Relaxed structures from a DFT study of Sc on C's site in SiC (P63mc)

They can include metastable forms and reference structures, such as a clean host or a free molecule. Learned potentials proposed many of the starting structures, and made any amorphous part.

A periodic cell (C47ScSi48, charge -3, atomic moments summing to 0.8 μB), relaxed in r2SCAN:
96
Lattice="0 0 10.0772 9.2335 5.3309 0 0 10.6619 0" pbc="T T T"
Si 1.464 2.643 0.027
Si 4.625 2.677 0.001
Si 3.076 5.333 0.025
Si 6.153 5.337 0.003
Si 9.217 5.411 0.026
Si 1.533 7.985 0.002
Si 3.068 10.67 0.002
Si 9.228 10.667 0.006
Si 7.696 13.33 0.025
Si 9.064 7.206 1.798
C 7.493 8.118 1.783
C 1.599 2.722 1.915
C 4.663 2.695 1.882
C 3.084 5.345 1.909
C 6.16 5.341 1.899
C 1.538 7.94 1.883
C 4.583 8.01 1.883
C 3.053 10.677 1.913
C 6.128 10.686 1.883
C 9.227 10.656 1.898
C 7.684 13.317 1.908
C 9.22 15.909 1.912
Si 3.154 1.848 2.509
Si 4.617 4.46 2.539
Si 3.082 7.106 2.536
Si 6.12 7.13 2.527
Si 1.522 9.663 2.509
Si 4.605 9.78 2.533
Si 7.659 9.792 2.528
Si 6.158 12.436 2.536
Si 9.214 12.428 2.537
Si 1.549 4.455 2.567
Si 7.687 15.086 2.566
Sc 1.005 1.183 3.681
C 3.107 1.81 4.425
C 4.607 4.443 4.426
C 3.095 7.134 4.428
C 6.17 7.102 4.401
C 1.524 9.727 4.426
C 4.618 9.773 4.42
C 7.712 9.752 4.403
C 6.143 12.408 4.426
C 9.222 12.442 4.425
C 1.574 4.542 4.455
C 7.623 15.019 4.453
Si 7.962 7.818 4.896
Si 6.149 5.339 5.044
Si 4.648 7.996 5.033
Si 6.173 10.629 5.032
Si 9.222 10.668 5.04
Si 4.617 2.668 5.059
Si 3.099 5.371 5.064
Si 1.534 7.995 5.06
Si 3.074 10.662 5.068
Si 7.67 13.288 5.062
Si 1.561 2.834 5.249
Si 9.076 5.25 5.255
C 4.624 2.669 6.948
C 6.142 5.328 6.926
C 1.539 7.984 6.949
C 4.62 7.996 6.92
C 7.74 7.973 6.881
C 3.071 10.666 6.934
C 6.155 10.656 6.918
C 9.228 10.669 6.922
C 3.089 5.34 6.951
C 7.692 13.307 6.952
C 1.578 2.715 7.078
C 9.213 15.923 7.081
Si 6.187 8.871 7.51
Si 1.535 0.887 7.563
Si 3.113 3.578 7.629
Si 6.162 3.56 7.563
Si 1.538 6.21 7.56
Si 4.628 6.225 7.568
Si 7.677 6.221 7.551
Si 0.001 8.838 7.633
Si 3.076 8.888 7.555
Si 9.22 8.903 7.562
Si 4.616 11.549 7.552
Si 7.695 11.534 7.568
C 7.645 6.218 9.422
C 6.132 8.902 9.393
C 9.211 8.935 9.431
C 1.56 11.54 9.45
C 3.085 3.562 9.502
C 6.166 3.561 9.459
C 1.542 6.212 9.459
C 4.613 6.227 9.467
C -0.001 8.877 9.505
C 3.071 8.888 9.458
C 4.615 11.56 9.456
C 7.689 11.555 9.467
Si 7.68 8.005 10.018
Si 4.615 8.009 10.069
Si 6.146 10.659 10.069

A periodic cell (C47ScSi48, charge +1), relaxed in r2SCAN:
96
Lattice="0 0 10.0772 9.2335 5.3309 0 0 10.6619 0" pbc="T T T"
Si 3.057 5.346 0.01
Si 7.663 13.325 0.011
C 7.473 8.116 1.731
C 1.478 2.691 1.888
C 4.614 2.704 1.878
C 3.047 5.345 1.895
C 6.119 5.346 1.883
C 9.173 5.357 1.887
C 1.497 7.963 1.877
C 4.553 8.017 1.873
C 3.022 10.684 1.913
C 6.096 10.694 1.873
C 9.193 10.673 1.881
C 7.659 13.335 1.895
Si 8.924 7.276 2.246
Si 3.115 1.84 2.458
Si 7.635 4.443 2.537
Si 1.501 4.478 2.538
Si 4.585 4.47 2.527
Si 3.047 7.112 2.527
Si 6.074 7.121 2.498
Si 1.493 9.691 2.456
Si 4.581 9.784 2.522
Si 7.633 9.823 2.496
Si 6.126 12.449 2.527
Si 9.184 12.437 2.526
Sc 1.105 1.124 3.752
C 3.078 1.806 4.446
C 4.589 4.444 4.415
C 1.558 4.563 4.426
C 3.093 7.14 4.414
C 6.189 7.094 4.38
C 1.504 9.742 4.444
C 7.719 9.738 4.379
C 4.616 9.764 4.409
C 6.127 12.398 4.413
C 9.209 12.446 4.416
C 7.59 15.014 4.425
Si 7.916 7.86 4.899
Si 6.12 5.33 5.035
Si 4.648 7.992 5.028
Si 6.167 10.623 5.028
Si 9.21 10.679 5.035
Si 4.618 2.674 5.061
Si 3.092 5.38 5.053
Si 1.524 7.974 5.061
Si 3.118 10.63 5.094
Si 7.651 13.277 5.051
Si 1.589 2.9 5.215
Si 9.044 15.815 5.217
C 4.614 2.667 6.943
C 3.074 5.337 6.938
C 6.139 5.332 6.924
C 1.527 7.984 6.942
C 4.609 7.992 6.907
C 7.733 7.964 6.872
C 3.064 10.66 6.95
C 6.147 10.656 6.906
C 9.216 10.66 6.925
C 7.678 13.312 6.937
C 1.562 2.7 7.035
C 9.206 15.942 7.036
Si 6.159 8.874 7.487
Si 1.521 0.89 7.574
Si 3.099 3.576 7.604
Si 6.152 3.557 7.562
Si 1.526 6.208 7.562
Si 4.608 6.227 7.559
Si 7.671 6.218 7.567
Si 3.069 8.874 7.56
Si 9.216 8.891 7.566
Si 4.614 11.549 7.561
Si 7.677 11.54 7.559
Si 9.216 14.172 7.604
C 6.097 8.911 9.373
C 1.509 0.897 9.466
C 3.071 3.575 9.484
C 6.142 3.566 9.453
C 1.515 6.214 9.453
C 4.593 6.232 9.453
C 7.657 6.235 9.452
C 3.042 8.892 9.456
C 9.196 8.898 9.451
C 4.586 11.565 9.457
C 7.665 11.554 9.453
C 9.206 14.2 9.482
Si 7.609 8.038 9.973
Si 1.511 2.682 10.061
Si 4.607 2.683 10.067
Si 6.125 5.341 10.074
Si 9.197 5.334 10.06
Si 1.51 7.983 10.067
Si 4.585 8.01 10.056
Si 3.044 10.672 10.072
Si 6.121 10.67 10.056
Si 9.202 10.67 10.074

A periodic cell (C91ScSi92, charge -1), relaxed in r2SCAN:
184
Lattice="1.5389 7.9964 10.0772 10.7724 7.9964 0 -9.2335 10.6619 0" pbc="T T T"
Si 6.153 5.34 0.013
Si -1.547 7.982 0.016
Si 1.544 7.985 0.014
Si 4.618 8.005 0.001
Si -3.079 10.66 0.007
Si 0 10.652 0.007
Si 3.079 10.662 0.002
Si -4.62 13.333 0.004
Si -1.541 13.332 0.006
Si 1.541 13.328 0.003
Si 0.16 1.87 1.743
C 1.725 2.773 1.77
C 0.001 5.326 1.88
C 3.098 5.355 1.879
C -4.625 7.997 1.883
C -1.545 7.99 1.899
C 1.546 7.992 1.895
C 4.629 8.008 1.89
C 7.709 8.005 1.898
C -6.163 10.664 1.877
C -3.082 10.656 1.892
C -0.003 10.656 1.893
C 3.072 10.659 1.889
C 6.119 10.691 1.863
C 9.197 10.686 1.891
C -4.591 13.328 1.888
C -1.534 13.318 1.893
C 1.543 13.319 1.89
C 4.609 13.331 1.876
C 7.691 13.332 1.887
C 0.003 15.946 1.87
C -3.07 16.001 1.898
C 3.076 15.991 1.879
C 1.536 18.616 1.891
Si -1.54 4.455 2.541
Si 1.563 4.464 2.511
Si -3.089 7.112 2.522
Si 0.002 7.103 2.52
Si 3.091 7.113 2.52
Si 6.161 7.11 2.529
Si -4.625 9.775 2.518
Si -1.544 9.769 2.521
Si 1.535 9.77 2.519
Si 4.604 9.778 2.52
Si 7.61 9.815 2.479
Si -6.129 12.446 2.513
Si -3.073 12.434 2.52
Si 0.001 12.433 2.519
Si 3.078 12.436 2.515
Si 6.149 12.459 2.514
Si -4.615 15.105 2.518
Si -1.544 15.087 2.526
Si 1.552 15.091 2.516
Si 4.612 15.103 2.513
Si -0.011 17.672 2.484
Si 3.084 17.763 2.538
Sc 0.525 19.844 3.685
C 1.51 4.425 4.391
C -0.002 7.121 4.411
C 3.076 7.098 4.41
C -4.617 9.777 4.412
C -1.543 9.775 4.412
C 1.537 9.774 4.409
C 4.614 9.773 4.41
C 7.671 9.784 4.417
C -6.192 12.427 4.392
C -3.092 12.437 4.413
C -0.007 12.435 4.41
C 3.075 12.436 4.407
C 6.152 12.437 4.408
C 9.192 12.541 4.436
C -4.628 15.097 4.409
C -1.54 15.094 4.418
C 1.54 15.095 4.408
C 4.627 15.078 4.408
C 7.67 15.132 4.414
C -0.003 17.736 4.422
C 3.142 17.685 4.435
C -3.079 17.761 4.415
Si 2.822 21.178 4.878
Si 0.007 5.344 5.033
Si -1.548 7.999 5.03
Si 1.54 7.996 5.029
Si 4.613 7.989 5.029
Si -3.082 10.663 5.034
Si -0.004 10.659 5.031
Si 3.075 10.66 5.029
Si 6.159 10.666 5.041
Si -4.662 13.315 5.023
Si -1.551 13.318 5.036
Si 1.533 13.323 5.027
Si 4.616 13.317 5.03
Si 7.663 13.369 5.049
Si 3.095 15.947 5.049
Si -6.187 15.962 5.023
Si -3.087 15.977 5.037
Si 0.006 15.981 5.05
Si 6.142 16.005 5.037
Si 4.623 18.665 5.032
Si -1.56 18.641 5.073
Si 9.173 10.851 5.234
Si 1.671 18.511 5.241
C 1.539 7.996 6.912
C -3.083 10.661 6.923
C -0.003 10.661 6.913
C 3.081 10.664 6.909
C 6.155 10.657 6.925
C -4.636 13.321 6.913
C -1.549 13.32 6.922
C 1.534 13.333 6.906
C 4.616 13.331 6.913
C 7.677 13.339 6.939
C 10.768 13.328 6.928
C -6.169 15.981 6.911
C -3.081 15.986 6.924
C -0.004 15.979 6.94
C 3.076 15.975 6.94
C 6.146 16 6.927
C 9.224 15.991 6.912
C -4.608 18.647 6.906
C -1.535 18.655 6.944
C 4.609 18.658 6.928
C 3.02 21.291 6.88
C 1.549 18.599 7.068
C -0.043 21.361 7.062
Si -0.006 8.88 7.538
Si 3.09 8.877 7.529
Si 1.538 11.559 7.529
Si 4.626 11.557 7.534
Si -3.093 14.207 7.55
Si -4.627 16.869 7.544
Si 6.147 19.546 7.549
Si 4.571 22.189 7.513
Si -1.541 11.546 7.556
Si 7.659 11.573 7.61
Si -0.01 14.204 7.557
Si 3.077 14.204 7.559
Si 6.146 14.227 7.562
Si 9.229 14.218 7.557
Si 1.537 16.834 7.615
Si -7.697 16.881 7.554
Si -1.541 16.87 7.568
Si 4.609 16.884 7.561
Si 7.691 16.882 7.552
Si -3.083 19.546 7.562
Si 0.003 19.547 7.582
Si 3.078 19.553 7.582
Si 1.544 22.212 7.577
C 3.122 8.88 9.394
C -1.523 11.544 9.442
C 1.556 11.588 9.395
C 4.654 11.575 9.397
C -3.08 14.21 9.446
C -4.617 16.875 9.44
C 10.75 16.869 9.412
C 6.152 19.548 9.443
C 4.605 22.21 9.43
C 3.08 24.897 9.442
C -0.004 14.211 9.451
C 3.083 14.214 9.453
C 6.159 14.231 9.455
C 9.233 14.216 9.457
C -1.541 16.877 9.46
C 1.536 16.852 9.495
C 4.613 16.883 9.457
C 7.694 16.886 9.452
C -3.072 19.548 9.455
C -0.001 19.543 9.474
C 3.081 19.546 9.473
C -1.551 22.226 9.489
C 1.544 22.213 9.466
Si 3.106 10.677 9.988
Si 7.701 18.672 10.049
Si 1.55 8.069 10.064
Si 0.067 10.635 10.064
Si -1.538 13.315 10.071
Si 1.54 13.327 10.064
Si 4.626 13.329 10.068
Si -3.084 15.986 10.072
Si 9.24 15.998 10.061
Si -4.615 18.654 10.06
Si 6.146 21.327 10.06
Si 1.552 23.992 10.057
Si 4.606 23.994 10.06

A periodic cell (C91ScSi92, charge +1), relaxed in r2SCAN:
184
Lattice="1.5389 7.9964 10.0772 10.7724 7.9964 0 -9.2335 10.6619 0" pbc="T T T"
Si -4.617 8.002 0.004
Si -1.544 7.986 0.012
Si 1.544 7.982 0.015
Si -0.003 10.649 0.009
Si -3.079 10.659 0.007
Si 3.074 10.656 0.007
Si -1.533 13.324 0.005
Si 1.543 13.326 0.006
Si 4.624 13.328 0.012
Si -0.001 15.993 0.002
C 9.04 10.776 1.719
C 1.511 2.682 1.882
C -0.004 5.338 1.877
C 3.083 5.334 1.886
C -4.631 8.007 1.894
C -1.549 7.996 1.894
C 1.542 7.992 1.897
C 4.618 7.996 1.882
C 7.69 7.998 1.873
C -6.177 10.678 1.912
C -3.089 10.663 1.895
C -0.006 10.655 1.894
C 3.068 10.657 1.892
C 6.124 10.666 1.873
C -1.534 13.325 1.891
C 1.537 13.318 1.891
C 4.616 13.321 1.895
C -4.58 13.358 1.863
C 7.67 13.354 1.875
C -3.069 15.996 1.878
C -0.001 15.992 1.89
C 3.069 15.954 1.879
C 1.512 18.68 1.885
Si 10.495 9.938 2.23
Si -1.566 4.491 2.495
Si 1.536 4.474 2.53
Si -3.089 7.117 2.521
Si -0.004 7.115 2.52
Si 3.084 7.115 2.523
Si 6.153 7.11 2.514
Si -4.621 9.773 2.53
Si -1.545 9.771 2.522
Si 1.535 9.77 2.523
Si 4.607 9.773 2.517
Si 7.643 9.774 2.493
Si -3.062 12.437 2.523
Si 0.001 12.43 2.521
Si 3.078 12.431 2.523
Si 6.154 12.436 2.517
Si -6.082 12.496 2.452
Si -4.605 15.129 2.52
Si -1.541 15.098 2.521
Si 1.522 15.083 2.526
Si 4.622 15.088 2.528
Si 3.067 17.684 2.459
Si -0.026 17.762 2.532
Sc 2.688 19.773 3.746
C 1.588 4.568 4.422
C -0.001 7.125 4.412
C 3.101 7.147 4.415
C -4.612 9.754 4.417
C -1.541 9.773 4.412
C 1.549 9.777 4.414
C 4.65 9.783 4.409
C 7.763 9.753 4.378
C -3.083 12.43 4.413
C 0.002 12.431 4.412
C 3.089 12.431 4.414
C 6.181 12.428 4.407
C 9.286 12.395 4.379
C -6.13 12.467 4.442
C -4.608 15.116 4.414
C -1.556 15.07 4.412
C 1.535 15.085 4.417
C 4.618 15.09 4.418
C 7.704 15.083 4.412
C -0.08 17.667 4.424
C 3.063 17.73 4.446
C -3.085 17.767 4.41
Si 9.483 10.52 4.902
Si 0 5.356 5.03
Si -1.542 7.997 5.033
Si 1.546 8.005 5.035
Si 4.631 8.016 5.037
Si -3.076 10.656 5.035
Si 0.005 10.657 5.032
Si 3.098 10.658 5.033
Si 6.215 10.653 5.024
Si -1.542 13.31 5.032
Si 1.546 13.309 5.037
Si 4.635 13.308 5.036
Si 7.734 13.287 5.024
Si -3.069 15.994 5.041
Si 6.163 15.963 5.044
Si -1.554 18.65 5.032
Si -4.595 13.349 5.057
Si -0.026 15.927 5.051
Si 3.072 15.956 5.061
Si -6.112 16.054 5.051
Si 4.668 18.622 5.099
Si 1.368 18.473 5.219
Si 3.15 21.566 5.214
C 1.545 7.997 6.923
C -3.089 10.655 6.913
C -0.002 10.662 6.918
C 3.093 10.658 6.921
C 6.188 10.652 6.914
C -4.603 13.331 6.94
C -1.538 13.329 6.912
C 1.547 13.321 6.922
C 4.633 13.315 6.921
C 7.72 13.311 6.911
C 10.782 13.325 6.923
C -6.136 16.004 6.941
C -3.072 15.996 6.93
C 0.002 15.972 6.939
C 3.084 15.973 6.943
C 6.16 15.98 6.928
C 9.233 15.989 6.918
C -4.606 18.665 6.929
C -1.531 18.653 6.927
C 0.073 21.283 6.873
C 1.532 18.6 7.04
C 4.62 18.65 6.954
C 3.122 21.355 7.036
Si -0.001 8.881 7.537
Si 3.084 8.886 7.549
Si 1.548 11.548 7.538
Si 4.641 11.541 7.543
Si 7.747 11.526 7.51
Si -1.557 11.557 7.521
Si 6.175 14.197 7.549
Si 9.244 14.212 7.549
Si -3.066 14.221 7.561
Si 0.002 14.199 7.559
Si 3.092 14.196 7.56
Si 1.542 16.83 7.612
Si -7.689 16.883 7.554
Si -4.603 16.894 7.565
Si -1.533 16.877 7.564
Si 4.622 16.86 7.574
Si 7.696 16.876 7.551
Si -3.066 19.545 7.556
Si 0.001 19.542 7.583
Si 3.081 19.541 7.583
Si 6.163 19.55 7.569
Si 1.544 22.214 7.58
Si 4.657 22.233 7.606
C 4.626 11.55 9.442
C -1.588 11.577 9.389
C 1.532 11.554 9.43
C 6.166 14.209 9.445
C 9.24 14.217 9.443
C 7.692 16.883 9.444
C 10.763 16.888 9.429
C -1.515 22.207 9.423
C 3.074 8.89 9.451
C -3.082 14.228 9.453
C -0.002 14.209 9.452
C 3.085 14.206 9.452
C -4.616 16.892 9.464
C -1.538 16.881 9.459
C 1.54 16.855 9.489
C 4.617 16.874 9.461
C -3.077 19.548 9.457
C -0.004 19.544 9.471
C 3.075 19.542 9.467
C 6.144 19.55 9.456
C 1.541 22.214 9.468
C 4.634 22.218 9.482
C 3.077 24.879 9.453
Si -0.061 10.698 9.957
Si -3.057 21.333 10.043
Si 1.531 8.002 10.054
Si 3.077 10.67 10.05
Si -1.55 13.336 10.063
Si 1.54 13.328 10.067
Si 4.627 13.326 10.071
Si 7.706 13.323 10.061
Si 6.16 15.987 10.073
Si 9.23 15.992 10.062
Si -4.622 18.669 10.072
Si 7.68 18.661 10.061
Si 4.618 23.988 10.068

A periodic cell (C91ScSi92, charge +3, atomic moments summing to 1.3 μB), relaxed in r2SCAN:
184
Lattice="1.5389 7.9964 10.0772 10.7724 7.9964 0 -9.2335 10.6619 0" pbc="T T T"
Si 6.155 5.343 0.008
Si -1.546 7.987 0.013
Si 1.545 7.99 0.01
Si 4.618 8.004 -0.001
Si -3.081 10.655 0.007
Si 0 10.654 0.012
Si 3.077 10.659 0.003
Si -4.606 13.329 0.001
Si -1.537 13.324 0.009
Si 1.544 13.322 0.006
C 1.699 2.758 1.758
C 0.004 5.333 1.882
C 3.096 5.35 1.88
C -4.62 7.995 1.884
C -1.541 7.992 1.895
C 1.545 7.994 1.892
C 4.626 8.005 1.89
C 7.712 8.006 1.909
C -6.153 10.664 1.879
C -3.078 10.658 1.89
C -0.001 10.66 1.893
C 3.073 10.661 1.888
C 6.113 10.694 1.862
C 9.252 10.666 1.87
C -4.594 13.332 1.887
C -1.534 13.319 1.892
C 1.543 13.318 1.89
C 4.609 13.333 1.88
C 7.695 13.326 1.886
C 0.006 15.939 1.867
C -3.068 16.002 1.895
C 3.073 15.995 1.883
C 1.551 18.672 1.869
Si 0.198 1.893 2.004
Si 7.595 9.819 2.43
Si -0.011 17.659 2.433
Si -1.534 4.474 2.516
Si 1.559 4.488 2.499
Si -3.081 7.114 2.518
Si 0.003 7.117 2.519
Si 3.085 7.116 2.52
Si 6.146 7.107 2.53
Si -4.611 9.768 2.515
Si -1.539 9.77 2.521
Si 1.535 9.772 2.52
Si 4.593 9.774 2.522
Si -6.109 12.432 2.501
Si -3.07 12.432 2.521
Si 0.003 12.432 2.526
Si 3.079 12.434 2.52
Si 6.144 12.466 2.515
Si -4.611 15.109 2.518
Si -1.551 15.081 2.525
Si 1.557 15.079 2.521
Si 4.618 15.104 2.513
Si 3.107 17.759 2.515
Sc 0.371 19.756 3.7
C 1.504 4.416 4.388
C 0.001 7.118 4.411
C 3.068 7.095 4.412
C -4.612 9.775 4.408
C -1.54 9.776 4.413
C 1.537 9.773 4.412
C 4.61 9.768 4.413
C 7.678 9.8 4.431
C -6.2 12.423 4.39
C -3.095 12.436 4.413
C -0.008 12.435 4.417
C 3.075 12.437 4.413
C 6.152 12.442 4.408
C 9.209 12.527 4.414
C -4.631 15.095 4.409
C -1.547 15.097 4.416
C 1.54 15.092 4.414
C 4.629 15.087 4.407
C 7.685 15.128 4.411
C 0.014 17.736 4.436
C 3.139 17.705 4.413
C -3.094 17.758 4.419
Si 0.006 5.36 5.041
Si -1.541 8.005 5.036
Si 1.537 8.001 5.033
Si 4.596 7.991 5.042
Si -3.077 10.66 5.037
Si -0.003 10.659 5.034
Si 3.067 10.664 5.034
Si -4.639 13.322 5.034
Si -1.55 13.314 5.04
Si 1.532 13.312 5.039
Si 4.609 13.322 5.034
Si 7.651 13.38 5.049
Si -6.168 15.974 5.033
Si -3.092 15.972 5.045
Si 6.151 16.002 5.039
Si 4.641 18.653 5.043
Si 3.007 21.285 5.011
Si 6.114 10.682 5.052
Si -0.003 15.936 5.061
Si 3.099 15.929 5.051
Si -1.606 18.616 5.103
Si 9.074 10.911 5.232
Si 1.672 18.388 5.238
C 1.537 7.996 6.921
C -3.083 10.66 6.924
C -0.005 10.66 6.922
C 3.079 10.663 6.92
C 6.155 10.659 6.927
C -4.635 13.32 6.917
C -1.55 13.323 6.925
C 1.535 13.326 6.925
C 4.619 13.335 6.916
C 7.686 13.335 6.934
C 10.768 13.327 6.926
C -6.169 15.982 6.916
C -3.084 15.986 6.926
C -0.005 15.98 6.939
C 3.077 15.981 6.935
C 6.152 15.999 6.926
C 9.229 15.993 6.924
C -4.618 18.65 6.924
C -1.543 18.651 6.949
C 4.611 18.655 6.925
C 3.04 21.301 6.907
C 1.546 18.622 7.024
C -0.024 21.346 7.02
Si -0.004 8.884 7.537
Si 3.078 8.882 7.534
Si -1.546 11.549 7.543
Si 1.534 11.551 7.534
Si 4.622 11.564 7.529
Si -7.696 16.881 7.543
Si 4.6 22.202 7.541
Si 7.654 11.578 7.606
Si -3.092 14.208 7.554
Si -0.01 14.199 7.562
Si 3.078 14.204 7.56
Si 6.149 14.229 7.561
Si 9.23 14.223 7.557
Si 1.538 16.826 7.613
Si -4.626 16.87 7.552
Si -1.548 16.861 7.575
Si 4.617 16.878 7.564
Si 7.691 16.884 7.554
Si -3.092 19.546 7.569
Si -0.012 19.538 7.588
Si 3.093 19.544 7.587
Si 6.151 19.544 7.551
Si 1.546 22.224 7.581
C 3.089 8.891 9.431
C -1.545 11.557 9.442
C 1.55 11.556 9.432
C 4.664 11.579 9.405
C -3.084 14.213 9.448
C -4.621 16.878 9.445
C 10.775 16.884 9.44
C 6.146 19.549 9.443
C 4.609 22.208 9.439
C 3.079 24.871 9.441
C -0.003 14.21 9.454
C 3.082 14.212 9.452
C 6.164 14.229 9.453
C 9.238 14.221 9.457
C -1.541 16.875 9.459
C 1.537 16.864 9.483
C 4.616 16.881 9.456
C 7.7 16.886 9.455
C -3.077 19.549 9.455
C -0.002 19.543 9.464
C 3.078 19.544 9.465
C -1.538 22.223 9.478
C 1.544 22.205 9.459
Si 1.545 7.988 10.009
Si -0.006 10.674 10.009
Si 3.142 10.7 9.951
Si 7.68 18.67 10.043
Si -1.545 13.333 10.071
Si 1.541 13.335 10.068
Si 4.63 13.344 10.067
Si -3.083 15.988 10.074
Si 9.237 15.999 10.058
Si -4.611 18.651 10.065
Si 6.149 21.324 10.068
Si 1.541 23.976 10.051
Si 4.619 23.982 10.066

A periodic cell (C91ScSi92, atomic moments summing to 0.5 μB), relaxed in r2SCAN:
184
Lattice="1.5389 7.9964 10.0772 10.7724 7.9964 0 -9.2335 10.6619 0" pbc="T T T"
Si 6.156 5.344 0.017
Si -1.545 7.982 0.019
Si 1.544 7.987 0.018
Si 4.62 8.005 0.007
Si 7.704 8.004 0.001
Si -3.077 10.657 0.005
Si -0.002 10.652 0.01
Si 3.076 10.66 0.006
Si -4.61 13.333 0.003
Si -1.538 13.326 0.009
Si 1.542 13.324 0.006
C 1.73 2.777 1.719
C 0.004 5.336 1.885
C 3.104 5.357 1.881
C -4.622 7.995 1.885
C -1.545 7.991 1.902
C 1.548 7.995 1.901
C 4.631 8.008 1.897
C 7.716 8.009 1.912
C -6.151 10.663 1.878
C -3.076 10.657 1.891
C -0.001 10.658 1.897
C 3.074 10.66 1.893
C 6.123 10.692 1.864
C 9.25 10.685 1.869
C -4.586 13.333 1.888
C -1.531 13.32 1.896
C 1.544 13.317 1.893
C 4.606 13.33 1.877
C 7.691 13.331 1.89
C 0.011 15.948 1.87
C -3.064 16.004 1.903
C 3.077 15.989 1.882
C 1.566 18.662 1.868
Si 0.25 1.922 2.168
Si -1.535 4.464 2.538
Si 1.567 4.481 2.502
Si -3.086 7.113 2.528
Si 0.002 7.113 2.526
Si 3.091 7.117 2.527
Si 6.163 7.114 2.539
Si -4.616 9.772 2.518
Si -1.54 9.77 2.526
Si 1.536 9.772 2.526
Si 4.605 9.778 2.527
Si 7.623 9.827 2.473
Si -6.112 12.442 2.503
Si -3.068 12.434 2.524
Si 0.003 12.433 2.526
Si 3.078 12.434 2.524
Si 6.145 12.461 2.519
Si -4.608 15.109 2.523
Si -1.541 15.088 2.53
Si 1.555 15.084 2.525
Si 4.615 15.101 2.517
Si 0.01 17.678 2.475
Si 3.097 17.763 2.534
Sc 0.444 19.799 3.751
C 1.494 4.399 4.383
C -0.002 7.12 4.417
C 3.07 7.09 4.417
C -4.617 9.777 4.411
C -1.545 9.774 4.418
C 1.534 9.772 4.417
C 4.608 9.768 4.418
C 7.657 9.803 4.42
C -6.222 12.424 4.382
C -3.105 12.435 4.415
C -0.013 12.432 4.418
C 3.071 12.431 4.416
C 6.146 12.441 4.412
C 9.185 12.542 4.434
C -4.632 15.094 4.411
C -1.545 15.091 4.421
C 1.54 15.084 4.418
C 4.628 15.078 4.41
C 7.674 15.134 4.42
C 0.01 17.714 4.425
C 3.139 17.678 4.431
C -3.08 17.762 4.427
Si 2.796 21.162 4.891
Si -0.001 5.343 5.032
Si -1.546 8.001 5.042
Si 1.538 7.995 5.037
Si 4.608 7.986 5.041
Si -3.085 10.661 5.038
Si -0.008 10.658 5.038
Si 3.07 10.657 5.038
Si 6.143 10.671 5.045
Si -4.674 13.314 5.025
Si -1.56 13.316 5.04
Si 1.529 13.313 5.041
Si 4.611 13.319 5.035
Si -6.192 15.951 5.025
Si -3.089 15.977 5.042
Si 6.143 16.005 5.04
Si 4.62 18.657 5.031
Si 7.656 13.373 5.052
Si 3.095 15.938 5.052
Si 0.003 15.964 5.054
Si -1.554 18.644 5.092
Si 9.178 10.858 5.24
Si 1.679 18.511 5.245
C 1.535 7.994 6.923
C -3.086 10.658 6.927
C -0.007 10.659 6.924
C 3.077 10.662 6.923
C 6.153 10.66 6.928
C -4.643 13.317 6.913
C -1.554 13.319 6.925
C 1.532 13.324 6.927
C 4.615 13.333 6.917
C 7.677 13.342 6.942
C 10.766 13.326 6.927
C -6.174 15.977 6.911
C -3.084 15.984 6.927
C -0.003 15.972 6.944
C 3.077 15.972 6.943
C 6.146 16.001 6.93
C 9.228 15.992 6.931
C -4.616 18.648 6.924
C 4.607 18.657 6.926
C 3.009 21.285 6.878
C -1.537 18.651 6.953
C 1.554 18.59 7.069
C -0.047 21.369 7.065
Si 3.08 8.878 7.54
Si 1.532 11.551 7.543
Si 4.627 11.561 7.529
Si -3.099 14.205 7.55
Si -7.7 16.875 7.547
Si -4.63 16.865 7.548
Si 6.143 19.544 7.55
Si 4.567 22.185 7.51
Si -0.003 8.883 7.551
Si -1.549 11.547 7.55
Si 7.655 11.579 7.615
Si -0.014 14.2 7.564
Si 3.077 14.203 7.564
Si 6.146 14.23 7.564
Si 9.229 14.217 7.561
Si 1.538 16.827 7.621
Si -1.542 16.864 7.57
Si 4.609 16.883 7.564
Si 7.69 16.881 7.558
Si -3.083 19.546 7.564
Si 0.003 19.547 7.567
Si 3.077 19.545 7.586
Si 1.539 22.213 7.582
C 3.09 8.892 9.428
C -1.54 11.552 9.442
C 1.549 11.557 9.431
C 4.665 11.582 9.395
C -3.086 14.211 9.447
C -4.621 16.876 9.443
C 10.777 16.884 9.448
C 6.148 19.547 9.443
C 4.603 22.206 9.426
C 3.08 24.878 9.44
C -0.005 14.206 9.457
C 3.081 14.211 9.458
C 6.162 14.232 9.457
C 9.237 14.222 9.461
C -1.54 16.873 9.462
C 1.537 16.852 9.498
C 4.615 16.881 9.461
C 7.7 16.885 9.458
C -3.076 19.548 9.457
C -0.002 19.542 9.467
C 3.08 19.545 9.475
C -1.546 22.229 9.492
C 1.545 22.21 9.469
Si 3.139 10.699 9.964
Si 1.549 7.999 10.055
Si 0.007 10.669 10.056
Si -1.545 13.325 10.076
Si 1.539 13.328 10.075
Si 4.63 13.339 10.07
Si -3.085 15.988 10.074
Si -4.616 18.654 10.068
Si 7.687 18.669 10.054
Si 6.143 21.324 10.062
Si 1.545 23.983 10.061
Si 4.613 23.982 10.063
